Relaxed point defects in Ca6Sn2O (Fm-3m)

Each is one defect in a periodic cell, named by the atoms that it adds and removes. Nearby atoms may have rearranged, and its site needn't be the most stable one. Unless it was free, the lattice is the bulk crystal's, which may come from another functional.

K in place of one Ca atom (Ca35KO6Sn12, charge -1), relaxed in r2SCAN:
54
Lattice="9.8309 -4.9154 4.9154 9.8309 4.9154 -4.9154 4.9154 9.8309 4.9154" pbc="T T T"
Ca 9.894 4.902 -2.55
Sn 12.294 7.438 -2.399
Ca 7.337 4.936 -0.059
Ca 12.227 0.029 -0.03
Ca 9.807 2.394 -0.017
Ca 4.948 2.505 0.001
Ca 14.762 2.513 -0.007
O 4.922 4.902 -0.007
Ca 12.344 4.889 0.024
O 14.749 4.915 -0.003
Ca 17.155 4.934 -0.03
Ca 14.711 7.325 -0.005
Ca 9.876 7.422 -0.001
O 9.833 9.834 0.013
Ca 12.248 9.885 -0.023
Ca 14.813 12.373 0.006
Ca 9.863 -0.014 2.396
Sn 17.2 2.463 2.444
Ca 4.955 4.912 2.406
Ca 14.774 4.908 2.402
Sn 7.372 7.307 2.387
Ca 9.861 9.82 2.409
Ca 19.675 9.829 2.402
Ca 4.885 0.002 2.51
Ca 14.697 0.002 2.514
Sn 7.382 2.456 2.461
Sn 12.292 2.462 2.471
Ca 9.799 4.919 2.504
Ca 19.648 4.903 2.519
Sn 12.308 7.37 2.459
Sn 17.2 7.357 2.45
Ca 14.726 9.851 2.508
Sn 17.219 12.222 2.515
Sn 12.291 12.29 2.45
Ca 9.817 -2.554 4.904
Ca 12.35 -0.034 4.949
Ca 14.728 2.395 4.925
Ca 9.861 2.515 4.915
Ca 7.43 4.887 4.936
O 9.834 4.92 4.914
Ca 12.241 4.941 4.891
Ca 17.26 4.876 4.945
Ca 9.799 7.322 4.907
Ca 19.61 7.314 4.91
Ca 14.782 7.422 4.924
Ca 12.321 9.8 4.941
O 14.733 9.824 4.908
Ca 22.116 9.795 4.947
O 24.401 9.822 4.913
K 7.415 9.862 4.88
Sn 17.211 7.438 7.3
Sn 12.287 2.47 7.366
Sn 12.29 7.362 7.374
Ca 14.735 4.924 7.457

K in place of one Ca atom (Ca35KO6Sn12, charge +1), relaxed in r2SCAN:
54
Lattice="9.8309 -4.9154 4.9154 9.8309 4.9154 -4.9154 4.9154 9.8309 4.9154" pbc="T T T"
Ca 9.9 4.914 -2.553
Sn 12.308 7.442 -2.39
Ca 7.329 4.94 -0.058
Ca 9.819 2.398 -0.012
Ca 14.763 2.511 -0.001
Ca 4.944 2.559 0.01
Ca 12.343 4.888 0.034
O 14.745 4.914 0.003
Ca 17.156 4.928 -0.022
Ca 14.717 7.323 0.004
Ca 9.872 7.421 -0.02
Ca 12.248 9.884 -0.027
Ca 14.818 12.381 -0.005
Ca 9.867 -0.01 2.398
Sn 7.359 2.451 2.438
Sn 17.186 2.461 2.448
Ca 4.955 4.929 2.408
Ca 14.772 4.904 2.4
Sn 7.391 7.3 2.386
Ca 9.858 9.814 2.354
Ca 19.678 9.826 2.401
Ca 4.883 -0.004 2.549
Ca 14.703 0.012 2.52
Sn 12.281 2.451 2.469
Ca 9.803 4.909 2.505
Ca 19.653 4.893 2.511
Sn 12.275 7.389 2.459
Sn 17.196 7.359 2.457
Ca 14.737 9.841 2.512
Sn 17.209 12.232 2.505
Sn 12.259 12.255 2.485
Ca 9.815 -2.553 4.914
O 14.744 0.001 4.912
Ca 14.737 2.4 4.934
Ca 9.856 2.512 4.919
Ca 7.426 4.876 4.937
O 9.827 4.91 4.913
Ca 12.239 4.934 4.899
Ca 17.263 4.874 4.929
O 19.662 4.916 4.911
Ca 9.799 7.278 4.916
Ca 19.616 7.307 4.9
Ca 14.785 7.429 4.917
Ca 12.376 9.796 4.944
O 14.748 9.831 4.911
Ca 22.127 9.794 4.946
O 24.408 9.825 4.917
K 7.43 9.875 4.869
Ca 17.147 9.859 4.884
Ca 12.345 -0.019 4.951
Sn 17.214 7.449 7.291
Sn 12.27 2.458 7.364
Sn 12.27 7.376 7.367
Ca 14.731 4.912 7.464

K in place of one Ca atom (Ca35KO6Sn12, atomic moments summing to 0.3 μB), relaxed in r2SCAN:
54
Lattice="9.8309 -4.9154 4.9154 9.8309 4.9154 -4.9154 4.9154 9.8309 4.9154" pbc="T T T"
Ca 9.891 4.901 -2.548
Sn 12.314 7.424 -2.404
Ca 7.336 4.948 -0.064
Ca 9.82 2.403 -0.023
Ca 14.76 2.501 0.009
Ca 4.942 2.575 0.005
Ca 12.335 4.888 0.039
O 14.742 4.914 0.008
Ca 17.159 4.932 -0.014
Ca 14.708 7.329 0.012
Ca 9.875 7.418 -0.017
Ca 12.254 9.89 -0.036
Ca 14.809 12.378 0.005
Ca 9.855 9.819 2.335
Ca 9.877 -0.016 2.407
Sn 7.352 2.43 2.435
Sn 17.206 2.466 2.447
Ca 4.955 4.927 2.408
Ca 14.771 4.904 2.407
Sn 7.4 7.314 2.402
Sn 17.195 7.352 2.441
Ca 19.673 9.816 2.411
Ca 14.695 0.015 2.502
Sn 12.28 2.469 2.474
Ca 9.796 4.902 2.497
Ca 19.651 4.904 2.508
Sn 12.268 7.393 2.482
Ca 14.738 9.852 2.507
Sn 17.241 12.245 2.496
Sn 12.254 12.252 2.487
Ca 4.881 0.009 2.576
Ca 9.813 -2.546 4.905
O 14.746 0 4.907
Ca 14.733 2.401 4.925
Ca 9.857 2.503 4.92
Ca 7.42 4.871 4.938
O 9.827 4.902 4.912
Ca 12.244 4.926 4.894
Ca 17.255 4.874 4.928
O 19.664 4.92 4.91
Ca 9.795 7.249 4.904
Ca 19.606 7.324 4.898
Ca 14.795 7.42 4.925
Ca 12.393 9.801 4.94
O 14.752 9.829 4.912
Ca 22.118 9.793 4.948
O 24.402 9.828 4.915
K 7.419 9.864 4.879
Ca 17.16 9.856 4.887
Ca 12.338 -0.018 4.952
Sn 12.248 7.396 7.344
Sn 17.228 7.424 7.319
Sn 12.287 2.464 7.361
Ca 14.73 4.922 7.457

One O vacancy (Ca36O5Sn12), loosely relaxed in r2SCAN:
53
Lattice="9.8309 -4.9154 4.9154 9.8309 4.9154 -4.9154 4.9154 9.8309 4.9154" pbc="T T T"
Ca 9.874 4.912 -2.456
Sn 12.288 7.376 -2.455
Ca 2.483 0.046 -0.038
Ca 12.246 0.038 -0.036
Ca 9.795 2.398 -0.008
Ca 4.965 2.512 -0.001
Ca 14.782 2.51 0.003
O 4.92 4.909 -0.004
Ca 12.351 4.883 0.044
O 14.748 4.914 0.001
Ca 7.323 4.959 -0.034
Ca 17.145 4.965 -0.032
Ca 14.7 7.32 -0.003
Ca 9.87 7.429 0.014
O 9.838 9.829 0.003
Ca 12.241 9.865 -0.041
Ca 14.797 12.281 0
Ca 9.863 -0.007 2.397
Ca 4.947 4.899 2.396
Ca 14.787 4.913 2.406
Ca 9.875 9.828 2.401
Ca 19.69 9.825 2.402
Ca 4.887 0.006 2.512
Ca 14.708 -0.001 2.513
Sn 12.287 2.449 2.456
Sn 7.378 2.46 2.451
Sn 17.206 2.467 2.459
Ca 9.794 4.918 2.506
Ca 19.632 4.93 2.518
Sn 7.372 7.37 2.457
Sn 12.294 7.384 2.456
Sn 17.2 7.375 2.462
Ca 14.715 9.837 2.514
Sn 12.289 12.278 2.458
Sn 17.215 12.287 2.454
Ca 9.78 -2.463 4.912
Ca 14.712 2.393 4.899
Ca 9.878 2.505 4.914
Ca 7.437 4.863 4.942
O 9.834 4.911 4.912
Ca 12.231 4.949 4.864
Ca 17.265 4.869 4.943
Ca 9.798 7.316 4.906
Ca 19.614 7.311 4.912
Ca 14.784 7.431 4.917
Ca 12.342 9.793 4.947
O 14.752 9.83 4.913
Ca 12.347 -0.038 4.954
Ca 22.126 9.786 4.955
Sn 12.287 2.458 7.366
Ca 14.703 4.915 7.371
Sn 12.277 7.369 7.366
Sn 17.2 7.374 7.363

One O vacancy (Ca36O5Sn12, charge -1, atomic moments summing to 0.3 μB), relaxed in r2SCAN:
53
Lattice="9.8309 -4.9154 4.9154 9.8309 4.9154 -4.9154 4.9154 9.8309 4.9154" pbc="T T T"
Ca 9.884 4.921 -2.444
Sn 12.315 7.382 -2.447
Ca 9.804 2.394 -0.002
Ca 4.969 2.516 -0.007
Ca 14.794 2.515 -0.004
O 4.927 4.908 -0.008
Ca 12.351 4.876 0.038
O 14.757 4.92 0.004
Ca 7.341 4.958 -0.031
Ca 17.161 4.959 -0.038
Ca 14.716 7.32 -0.001
Ca 9.883 7.436 0.005
O 9.843 9.833 -0.001
Ca 12.256 9.86 -0.045
Ca 14.806 12.268 -0.017
Ca 9.875 -0.002 2.393
Sn 7.385 2.456 2.45
Ca 4.963 4.902 2.389
Ca 14.793 4.914 2.405
Sn 7.4 7.357 2.442
Ca 9.88 9.829 2.394
Ca 19.706 9.827 2.395
Ca 4.892 -0.001 2.513
Ca 14.72 -0.004 2.514
Sn 12.3 2.45 2.454
Sn 17.201 2.47 2.465
Ca 9.805 4.912 2.503
Ca 19.637 4.924 2.517
Sn 12.3 7.375 2.452
Sn 17.215 7.37 2.458
Ca 14.724 9.829 2.515
Sn 12.302 12.273 2.466
Sn 17.23 12.277 2.461
Ca 9.795 -2.443 4.922
Ca 14.717 2.39 4.902
Ca 9.881 2.506 4.908
Ca 7.436 4.867 4.945
O 9.842 4.905 4.904
Ca 17.259 4.868 4.939
Ca 12.247 4.951 4.869
Ca 9.804 7.311 4.912
Ca 19.631 7.309 4.915
Ca 14.795 7.432 4.909
Ca 12.341 9.791 4.944
O 14.757 9.828 4.911
Ca 7.392 9.87 4.873
Ca 17.174 9.866 4.878
Ca 12.343 -0.035 4.952
Ca 22.122 9.786 4.952
Sn 12.285 2.444 7.353
Ca 14.717 4.904 7.351
Sn 12.285 7.378 7.361
Sn 17.216 7.381 7.356

One interstitial O atom (Ca36O7Sn12, charge -2), loosely relaxed in r2SCAN:
55
Lattice="9.8309 -4.9154 4.9154 9.8309 4.9154 -4.9154 4.9154 9.8309 4.9154" pbc="T T T"
Ca 9.901 4.854 -2.486
Sn 12.302 7.393 -2.465
Sn 12.307 2.467 -2.028
Ca 7.308 4.93 -0.105
Ca 9.852 7.436 -0.072
O 9.812 -0.025 0.032
Ca 12.229 0.038 0.025
Ca 4.871 2.473 -0.019
Ca 14.763 2.503 0.046
O 14.772 4.935 0.04
Ca 17.164 4.874 -0.002
Ca 14.792 7.353 0.004
Ca 12.271 9.891 -0.036
Ca 14.941 12.314 -0.027
Ca 9.811 2.389 0.064
Ca 12.355 4.9 0.093
Sn 7.351 7.364 2.024
Ca 4.95 4.91 2.345
Ca 9.821 -0.022 2.423
Sn 17.228 2.434 2.354
Ca 14.769 4.938 2.412
Ca 9.846 9.792 2.361
Ca 19.665 9.841 2.432
Sn 12.281 12.269 2.448
Ca 14.722 -0.026 2.499
Sn 7.357 2.447 2.456
Ca 19.676 4.938 2.487
Ca 9.76 4.98 2.483
Sn 12.301 7.395 2.453
Sn 17.205 7.386 2.468
Ca 4.882 0.011 2.568
Sn 12.27 2.484 2.557
Ca 14.726 9.871 2.552
Ca 9.882 -2.567 4.914
Ca 12.33 0.041 4.91
O 14.721 -0.023 4.872
Ca 14.733 2.408 4.855
Ca 9.782 2.562 4.906
Ca 17.268 4.877 4.884
O 19.685 4.934 4.877
O 9.792 4.958 4.912
Ca 12.2 4.97 4.889
Ca 7.404 5.114 4.919
Ca 9.635 7.341 4.945
Ca 19.634 7.316 4.9
O 7.372 7.369 4.926
Ca 14.773 7.422 4.931
Ca 7.348 9.626 4.908
O 4.959 9.783 4.915
Ca 12.31 9.776 4.948
Ca 22.213 9.779 4.936
Sn 12.282 2.487 7.373
Ca 14.747 4.905 7.394
Sn 12.296 7.345 7.367
Sn 17.199 7.361 7.356

One interstitial O atom (Ca36O7Sn12), relaxed in r2SCAN:
55
Lattice="9.8309 -4.9154 4.9154 9.8309 4.9154 -4.9154 4.9154 9.8309 4.9154" pbc="T T T"
O 9.831 4.914 -4.905
Sn 7.374 2.464 -2.453
Sn 12.288 2.465 -2.454
Ca 9.852 4.912 -2.433
Sn 12.28 7.364 -2.45
Ca 2.399 0.027 -0.007
Ca 7.435 -0.007 0.023
O 9.833 0.009 -0.003
Ca 12.229 0.038 -0.019
Ca 17.265 -0.017 0.033
Ca 4.954 2.515 0
Ca 9.811 2.485 -0.005
Ca 14.756 2.52 -0.001
O 4.925 4.911 -0.001
Ca 7.399 4.937 -0.021
O 9.83 4.917 0.001
Ca 12.258 4.897 0.019
O 14.736 4.917 -0.006
Ca 17.146 4.944 -0.026
Ca 14.71 7.312 0.001
Ca 9.854 7.352 0.003
O 9.832 9.821 0.001
Ca 12.231 9.839 -0.029
Ca 14.765 12.35 0.022
Ca 9.856 0.004 2.394
Sn 7.385 2.472 2.447
Ca 4.951 4.917 2.396
Ca 9.814 4.922 2.433
Ca 14.753 4.915 2.391
Sn 12.289 7.372 2.45
Ca 9.848 9.811 2.397
Ca 19.689 9.828 2.403
Sn 7.37 -2.46 2.46
Sn 12.294 -2.451 2.455
Ca 4.881 0.003 2.514
Ca 14.74 0.003 2.518
Sn 12.284 2.458 2.454
Sn 17.216 2.457 2.46
Ca 19.642 4.912 2.519
Sn 7.375 7.368 2.453
Sn 17.204 7.372 2.462
Ca 14.731 9.857 2.517
Ca 9.806 -2.52 4.917
Ca 12.343 -0.025 4.941
Ca 14.739 2.393 4.914
Ca 9.855 2.522 4.908
Ca 7.433 4.889 4.923
O 9.832 4.919 4.906
Ca 12.228 4.936 4.876
Ca 17.265 4.88 4.934
Ca 9.813 7.314 4.896
Ca 19.632 7.319 4.911
Ca 14.777 7.429 4.918
Sn 12.291 2.463 7.369
Ca 14.719 4.922 7.428

One interstitial O atom (Ca36O7Sn12, charge -1, atomic moments summing to 0.5 μB), relaxed in r2SCAN:
55
Lattice="9.8309 -4.9154 4.9154 9.8309 4.9154 -4.9154 4.9154 9.8309 4.9154" pbc="T T T"
Ca 9.876 4.874 -2.488
Sn 12.303 7.38 -2.461
Sn 12.301 2.449 -2.128
Ca 7.308 4.918 -0.074
Ca 9.854 7.438 -0.058
O 9.81 -0.023 0.03
Ca 12.228 0.011 0.02
Ca 9.801 2.389 0.048
Ca 4.867 2.474 -0.019
Ca 14.778 2.504 0.035
O 14.77 4.932 0.028
Ca 17.165 4.89 0.003
Ca 14.8 7.352 0.008
Ca 12.271 9.882 -0.035
Ca 14.915 12.319 -0.02
Ca 12.354 4.916 0.064
Sn 7.362 7.381 2.127
Ca 9.818 -0.025 2.42
Sn 17.225 2.444 2.402
Ca 4.938 4.903 2.353
Ca 14.76 4.935 2.407
Sn 12.296 7.393 2.449
Ca 9.857 9.803 2.365
Ca 19.679 9.827 2.429
Ca 14.731 -0.018 2.498
Sn 7.359 2.454 2.452
Sn 12.269 2.47 2.496
Ca 19.676 4.941 2.49
Ca 9.781 4.961 2.486
Sn 17.205 7.382 2.476
Ca 14.712 9.855 2.548
Sn 12.283 12.273 2.455
Ca 4.899 0.019 2.554
Ca 9.885 -2.561 4.919
Ca 12.331 0.025 4.905
O 14.725 -0.021 4.877
Ca 14.723 2.406 4.866
Ca 9.777 2.56 4.902
Ca 17.268 4.899 4.886
O 19.686 4.932 4.881
O 9.795 4.957 4.913
Ca 12.2 4.973 4.884
Ca 7.406 5.088 4.931
Ca 9.662 7.341 4.933
Ca 19.647 7.316 4.902
Ca 14.76 7.422 4.928
Ca 7.343 9.655 4.896
O 4.954 9.787 4.918
Ca 12.308 9.78 4.946
Ca 22.21 9.775 4.937
O 7.372 7.372 4.957
Sn 17.204 7.37 7.349
Sn 12.287 2.475 7.352
Ca 14.737 4.916 7.399
Sn 12.292 7.356 7.385

One Ca vacancy (Ca35O6Sn12), relaxed in r2SCAN:
53
Lattice="9.8309 -4.9154 4.9154 9.8309 4.9154 -4.9154 4.9154 9.8309 4.9154" pbc="T T T"
Ca 10.137 4.925 -2.624
Sn 12.316 7.478 -2.361
Ca 7.322 4.884 -0.1
Ca 17.152 4.877 -0.073
Ca 7.434 -0.032 0.034
Ca 9.812 2.398 -0.032
Ca 4.759 2.518 0.017
Ca 14.777 2.501 -0.006
O 14.716 4.911 -0.017
Ca 14.705 7.314 -0.019
Ca 9.864 7.425 -0.02
Ca 12.243 9.928 0.028
Ca 15.056 12.448 -0.009
Ca 12.329 4.877 0.114
Sn 12.324 -2.362 2.361
Ca 9.861 -0.023 2.394
Sn 7.34 2.431 2.431
Sn 17.211 2.465 2.436
Ca 4.946 4.935 2.408
Ca 14.778 4.895 2.385
Sn 7.397 7.272 2.353
Sn 17.185 7.354 2.445
Ca 9.67 9.809 2.395
Ca 19.692 9.83 2.413
Ca 4.702 0.003 2.501
Ca 14.726 0.012 2.509
Sn 12.273 2.468 2.48
Ca 9.791 4.935 2.516
Ca 19.686 4.888 2.504
Sn 12.261 7.403 2.487
Ca 14.728 9.865 2.506
Sn 12.197 12.22 2.519
Sn 17.242 12.205 2.537
Ca 17.27 4.894 4.838
Ca 10.053 -2.603 4.907
O 14.718 -0.01 4.901
Ca 12.349 0.077 4.935
Ca 14.77 2.408 4.944
Ca 9.862 2.527 4.933
O 9.799 4.929 4.919
O 19.639 4.931 4.922
Ca 9.62 7.325 4.909
Ca 19.639 7.322 4.901
Ca 14.777 7.428 4.936
O 14.736 9.829 4.907
Ca 22.209 9.805 4.939
O 24.471 9.829 4.911
Ca 17.143 9.858 4.887
Ca 7.412 4.801 4.953
Ca 12.236 4.983 4.95
Sn 12.238 7.398 7.343
Sn 12.298 2.479 7.365
Ca 14.968 4.927 7.51

One Ca vacancy (Ca35O6Sn12, charge -2), relaxed in r2SCAN:
53
Lattice="9.8309 -4.9154 4.9154 9.8309 4.9154 -4.9154 4.9154 9.8309 4.9154" pbc="T T T"
Ca 10.099 4.907 -2.611
Sn 12.304 7.479 -2.357
Ca 7.319 4.871 -0.102
Ca 17.148 4.883 -0.082
Ca 7.364 -0.021 0.02
Ca 12.227 0.023 -0.023
Ca 4.749 2.436 -0.001
Ca 9.796 2.396 -0.027
Ca 14.781 2.505 -0.019
O 14.724 4.905 -0.023
Ca 14.706 7.308 -0.026
Ca 9.873 7.43 0
Ca 12.236 9.929 0.042
Ca 15.018 12.44 0.005
Ca 12.336 4.876 0.09
Sn 12.304 -2.351 2.35
Ca 4.708 -0.003 2.428
Ca 9.845 -0.027 2.394
Sn 17.216 2.473 2.442
Ca 4.954 4.913 2.397
Ca 14.782 4.907 2.384
Sn 7.387 7.27 2.351
Sn 17.214 7.353 2.44
Ca 19.695 9.844 2.407
Ca 14.727 -0.004 2.504
Sn 7.369 2.448 2.463
Sn 12.3 2.473 2.48
Ca 9.794 4.942 2.518
Ca 19.677 4.892 2.51
Sn 12.287 7.371 2.469
Ca 9.663 9.826 2.477
Ca 14.712 9.86 2.512
Sn 12.283 12.28 2.461
Sn 17.234 12.191 2.554
Ca 10.045 -2.604 4.901
O 14.722 -0.024 4.894
Ca 12.348 0.053 4.927
Ca 14.76 2.402 4.941
Ca 9.868 2.527 4.919
O 9.809 4.936 4.922
Ca 17.266 4.902 4.861
O 19.639 4.933 4.936
Ca 12.234 4.995 4.945
Ca 19.641 7.323 4.921
Ca 9.624 7.395 4.918
Ca 14.761 7.43 4.938
O 14.726 9.829 4.91
Ca 22.205 9.806 4.938
O 24.473 9.83 4.912
Ca 7.422 4.824 4.954
Sn 12.3 2.474 7.358
Sn 12.29 7.37 7.372
Ca 14.959 4.934 7.513

One Ca vacancy (Ca35O6Sn12, charge -1, atomic moments summing to 0.2 μB), relaxed in r2SCAN:
53
Lattice="9.8309 -4.9154 4.9154 9.8309 4.9154 -4.9154 4.9154 9.8309 4.9154" pbc="T T T"
Ca 10.101 4.912 -2.615
Sn 12.31 7.46 -2.372
Ca 7.33 4.883 -0.109
Ca 17.147 4.878 -0.067
Ca 7.419 -0.026 0.025
Ca 9.8 2.401 -0.032
Ca 4.757 2.518 0.001
Ca 14.77 2.498 -0.009
O 14.709 4.909 -0.019
Ca 14.698 7.314 -0.014
Ca 9.86 7.419 -0.019
Ca 12.241 9.934 0.024
Ca 15.02 12.445 -0.006
Ca 12.321 4.879 0.105
Ca 9.848 -0.027 2.403
Sn 7.33 2.424 2.429
Sn 17.217 2.464 2.437
Ca 4.942 4.927 2.406
Ca 14.77 4.902 2.386
Sn 7.391 7.284 2.364
Sn 17.198 7.354 2.433
Ca 9.673 9.823 2.394
Ca 19.686 9.83 2.411
Ca 4.721 0.005 2.502
Ca 14.718 0.006 2.497
Sn 12.282 2.478 2.473
Ca 9.782 4.926 2.508
Ca 19.677 4.893 2.499
Sn 12.25 7.398 2.489
Ca 14.717 9.861 2.507
Sn 12.241 12.245 2.494
Sn 17.242 12.211 2.526
Ca 17.26 4.898 4.836
Ca 10.053 -2.603 4.899
O 14.726 -0.013 4.897
Ca 12.348 0.074 4.928
Ca 14.76 2.412 4.937
Ca 9.852 2.523 4.92
Ca 7.408 4.803 4.946
O 9.796 4.929 4.914
O 19.637 4.927 4.924
Ca 12.234 4.977 4.947
Ca 9.634 7.323 4.906
Ca 19.633 7.327 4.905
Ca 14.765 7.421 4.933
O 14.726 9.829 4.91
Ca 22.196 9.81 4.931
O 24.459 9.831 4.911
Ca 17.142 9.85 4.891
Sn 12.238 7.403 7.335
Sn 17.228 7.454 7.286
Sn 12.3 2.478 7.36
Ca 14.963 4.928 7.511

One interstitial Ca atom (Ca37O6Sn12, charge +2), relaxed in r2SCAN:
55
Lattice="9.8309 -4.9154 4.9154 9.8309 4.9154 -4.9154 4.9154 9.8309 4.9154" pbc="T T T"
Ca 10.158 4.886 -2.623
Sn 12.312 7.349 -2.464
Ca 7.319 4.905 -1.225
Ca 14.847 12.338 -0.058
Ca 2.52 0.119 -0.046
Ca 9.762 2.423 0.011
Ca 5.065 2.54 0.024
Ca 14.837 2.517 -0.021
Ca 12.435 4.908 -0.021
O 14.78 4.912 -0.012
Ca 17.217 4.924 -0.001
Ca 14.842 7.309 -0.029
Ca 9.762 7.39 0.034
O 9.837 9.804 -0.007
O 5.274 4.921 0.094
Ca 12.198 9.738 0.081
Ca 7.24 4.942 1.5
Ca 14.425 0 2.337
Sn 17.249 2.624 2.314
Sn 12.345 12.123 2.289
Sn 12.325 -2.418 2.445
Ca 9.896 -0.036 2.378
Ca 14.771 4.928 2.396
Sn 12.338 7.357 2.444
Sn 17.249 7.38 2.448
Ca 19.742 9.846 2.418
Ca 9.874 9.885 2.406
Sn 17.25 12.301 2.443
Ca 4.973 -0.03 2.504
Sn 12.339 2.45 2.461
Ca 4.463 4.915 2.5
Ca 19.714 4.906 2.512
Ca 14.738 9.823 2.473
Sn 7.462 2.223 2.584
Ca 10.201 4.906 2.618
Sn 7.487 7.639 2.607
Ca 17.132 9.887 4.758
Ca 9.828 -2.503 4.899
Ca 12.295 -0.016 4.865
Ca 14.843 2.389 4.916
Ca 9.878 2.506 4.944
Ca 17.292 4.956 4.898
Ca 9.881 7.325 4.921
Ca 19.694 7.315 4.865
Ca 14.806 7.434 4.888
O 5.002 9.843 4.89
Ca 12.376 9.765 4.909
O 14.758 9.848 4.875
Ca 22.242 9.804 4.887
Ca 7.503 4.911 5.011
O 9.927 4.916 4.95
Ca 12.344 4.913 5.037
Sn 12.303 2.464 7.356
Ca 14.84 4.96 7.434
Sn 12.353 7.356 7.371

One interstitial Ca atom (Ca37O6Sn12, atomic moments summing to 0.7 μB), loosely relaxed in r2SCAN:
55
Lattice="9.8309 -4.9154 4.9154 9.8309 4.9154 -4.9154 4.9154 9.8309 4.9154" pbc="T T T"
Ca 10.175 5 -2.61
Sn 12.32 2.489 -2.46
Sn 12.366 7.376 -2.467
Ca 7.28 4.828 -1.349
Ca 9.694 2.446 -0.064
O 0.083 0.033 -0.014
Ca 2.523 0.109 -0.045
Ca 14.834 2.517 0.044
O 5.23 4.915 -0.031
Ca 12.421 4.912 0.007
O 14.776 4.913 0.005
Ca 17.205 4.927 -0.002
Ca 14.847 7.308 -0.049
Ca 9.692 7.384 0.04
Ca 12.201 9.69 0.044
O 9.821 9.79 -0.012
Ca 5.125 2.546 0.064
Ca 14.82 12.352 0.05
Ca 7.339 4.966 1.263
Sn 12.341 12.032 2.244
Sn 17.262 2.641 2.304
Ca 14.365 -0.046 2.387
Ca 9.904 0.055 2.391
Ca 14.777 4.973 2.409
Ca 9.873 9.88 2.401
Ca 19.716 9.877 2.429
Sn 12.287 -2.444 2.453
Ca 4.965 -0.046 2.52
Sn 12.353 2.458 2.475
Ca 19.705 4.878 2.516
Ca 4.621 4.979 2.532
Sn 12.318 7.343 2.458
Sn 17.258 7.393 2.474
Ca 14.734 9.755 2.478
Sn 7.436 2.292 2.612
Ca 10.181 4.866 2.639
Sn 7.456 7.565 2.66
Ca 9.833 -2.487 4.839
Ca 14.915 2.378 4.844
Ca 17.111 9.908 4.77
Ca 12.334 -0.005 4.936
Ca 17.288 4.977 4.901
Ca 9.89 7.32 4.907
Ca 19.722 7.31 4.867
Ca 12.377 9.768 4.923
O 14.753 9.845 4.893
Ca 22.239 9.832 4.867
Ca 9.861 2.509 4.994
Ca 7.489 4.924 4.967
O 9.932 4.911 4.97
Ca 12.347 4.885 5.043
Ca 14.796 7.438 4.964
Sn 12.311 2.461 7.367
Ca 14.843 4.876 7.441
Sn 12.363 7.353 7.37

One interstitial Ca atom (Ca37O6Sn12, charge -2), loosely relaxed in r2SCAN:
55
Lattice="9.8309 -4.9154 4.9154 9.8309 4.9154 -4.9154 4.9154 9.8309 4.9154" pbc="T T T"
Ca 9.88 5.584 -2.69
Sn 12.352 7.471 -2.46
Ca 9.678 2.743 -1.837
Ca 7.347 4.838 -0.107
Ca 14.642 7.311 -0.058
Ca 14.77 12.408 -0.137
Ca 2.4 0.003 0.01
Ca 7.412 0.11 -0.022
Ca 4.847 2.537 -0.003
Ca 14.799 2.532 -0.014
Ca 12.277 4.826 -0.049
O 14.721 4.925 -0.01
Ca 17.132 4.99 0.012
Ca 12.238 9.969 0.041
O 9.83 0.002 0.115
Ca 9.838 7.497 0.051
Ca 9.903 2.257 0.971
Sn 11.826 12.254 2.33
Sn 17.124 2.527 2.44
Ca 4.949 4.927 2.4
Ca 14.717 4.961 2.382
Sn 17.202 7.373 2.45
Ca 9.731 9.833 2.4
Ca 19.741 9.836 2.384
Sn 17.458 12.291 2.386
Sn 7.37 -2.454 2.458
Ca 9.818 -0.265 2.472
Ca 4.922 0.018 2.51
Ca 14.659 0.019 2.507
Sn 7.254 2.491 2.534
Ca 19.649 4.882 2.505
Sn 7.372 7.389 2.462
Sn 12.232 7.382 2.453
Ca 14.704 9.52 2.51
Sn 12.446 2.483 2.592
Ca 9.755 5.105 2.593
O 9.801 -4.792 4.837
Ca 9.794 -2.445 4.762
Ca 17.141 9.882 4.846
O 14.733 0.012 4.913
Ca 14.8 2.399 4.941
Ca 9.804 2.537 4.87
O 9.848 4.938 4.92
Ca 12.254 4.883 4.89
Ca 17.208 4.907 4.879
O 19.585 4.915 4.888
Ca 19.52 7.317 4.859
Ca 14.713 7.42 4.947
Ca 12.334 0.063 4.964
Ca 7.373 4.974 5.016
Ca 9.91 7.358 4.967
Ca 22.148 9.77 4.972
Sn 17.148 7.378 7.348
Sn 12.257 2.478 7.357
Ca 14.716 4.956 7.405

One interstitial Ca atom (Ca37O6Sn12, charge -1, atomic moments summing to 0.4 μB), loosely relaxed in r2SCAN:
55
Lattice="9.8309 -4.9154 4.9154 9.8309 4.9154 -4.9154 4.9154 9.8309 4.9154" pbc="T T T"
Ca 9.87 5.492 -2.673
Sn 12.35 7.457 -2.459
Ca 9.691 2.605 -1.896
Ca 12.307 4.825 -0.056
Ca 7.314 4.852 -0.108
Ca 14.658 7.306 -0.084
Ca 14.772 12.421 -0.115
Ca 2.386 -0.002 0.022
Ca 7.412 0.102 -0.024
Ca 4.82 2.536 0.004
Ca 14.821 2.525 -0.011
O 14.722 4.923 -0.009
Ca 17.129 4.99 0.026
Ca 9.852 7.498 0.049
Ca 17.253 -0.057 0.06
O 9.821 0.049 0.061
Ca 12.236 9.979 0.052
Ca 9.901 2.33 0.92
Sn 7.393 -2.441 2.446
Sn 17.128 2.518 2.445
Ca 4.943 4.922 2.405
Ca 14.722 4.96 2.394
Sn 12.208 7.369 2.446
Ca 9.719 9.828 2.404
Ca 19.747 9.834 2.4
Sn 11.803 12.273 2.368
Sn 17.49 12.282 2.417
Ca 9.809 -0.213 2.46
Ca 4.948 0.018 2.506
Ca 14.631 0.032 2.505
Sn 7.252 2.488 2.522
Ca 19.655 4.897 2.511
Sn 7.389 7.393 2.465
Sn 17.221 7.364 2.457
Ca 14.717 9.424 2.487
Sn 12.421 2.482 2.579
Ca 9.755 5.103 2.597
O 9.817 -4.764 4.816
Ca 9.794 -2.425 4.763
Ca 17.133 9.887 4.84
O 14.729 0.019 4.918
Ca 14.776 2.41 4.948
Ca 9.801 2.537 4.873
O 9.84 4.941 4.926
Ca 12.244 4.893 4.899
Ca 17.212 4.909 4.881
O 19.597 4.92 4.899
Ca 19.524 7.326 4.881
Ca 12.329 0.071 4.967
Ca 7.38 4.981 5.029
Ca 9.904 7.36 4.969
Ca 14.722 7.425 4.961
Sn 17.134 7.39 7.342
Sn 12.249 2.484 7.369
Ca 14.714 4.967 7.392
